Trigonal BaCa3Pt6Cu2 from first principles

BaCa3Pt6Cu2 was modelled from Ca2Pt3Cu (R-3m; itself a constructed crystal) by replacing 25% of the Ca by Ba in an ordered pattern.

How was it computed?
The geometry is from r2SCAN (500 eV cutoff) under symmetry constraints. Values from PBEsol and the machine-learned potential SevenNet-0 follow a separate relaxation.

Computing times, on virtual CPUs of a shared AMD EPYC server
Method | k-points | One run
r2SCAN | 6×6×6 | 2.4 min on 1 CPU
PBEsol | 6×6×6 | 82 s on 1 CPU
SevenNet-0 | n/a | under 1 s on 1 CPU
One run is the wall time to compute the 12-atom cell from scratch, at fixed geometry with those k-points, plus any analysis of its bands, orbitals and charges, which differs between methods.

The density of states is a broadened average over interpolated bands, and can be 20% or more from the value at the Fermi level itself.

Where are the atoms?
The crystal is trigonal (R3m). Its primitive cell in extended XYZ format, in Å:
12
Lattice="-2.7685 4.7952 0 2.7685 4.7952 0 0 -3.1968 -8.4717" pbc="T T T"
Ba 0 6.394 -3.709
Ca 0 0 -7.941
Ca 0 6.394 -0.49
Ca 0 0 -4.797
Cu 0 6.394 -8.464
Cu 0 3.197 -4.254
Pt 0 4.78 -6.419
Pt 0 1.606 -2.052
Pt -1.371 2.405 -6.419
Pt 1.378 3.992 -2.052
Pt 1.371 2.405 -6.419
Pt -1.378 3.992 -2.052

What does the calculation predict?
Formation energy (eV/atom): r2SCAN gives −0.814, PBEsol gives −0.732, SevenNet-0 gives −0.763
Volume per atom (Å³): r2SCAN gives 18.74, PBEsol gives 18.30, SevenNet-0 gives 19.33
Bulk modulus (GPa): r2SCAN gives 119, PBEsol gives 124, SevenNet-0 gives 115
Density of states within 0.4 eV of E_F (states/eV per atom): r2SCAN gives 0.44, PBEsol gives 0.48
Shear modulus (GPa): r2SCAN gives 47, PBEsol gives 51, SevenNet-0 gives 32
Debye temperature from elasticity (K): r2SCAN gives 253, PBEsol gives 263, SevenNet-0 gives 214

It has no band gap in r2SCAN.

What is known of its stability?
At 0 K, PBEsol finds no imaginary vibration at the zone centre. Its r2SCAN energy of mixing from Ca2Pt3Cu and Ba2Pt3Cu in the R-3m structure is +19 meV/atom.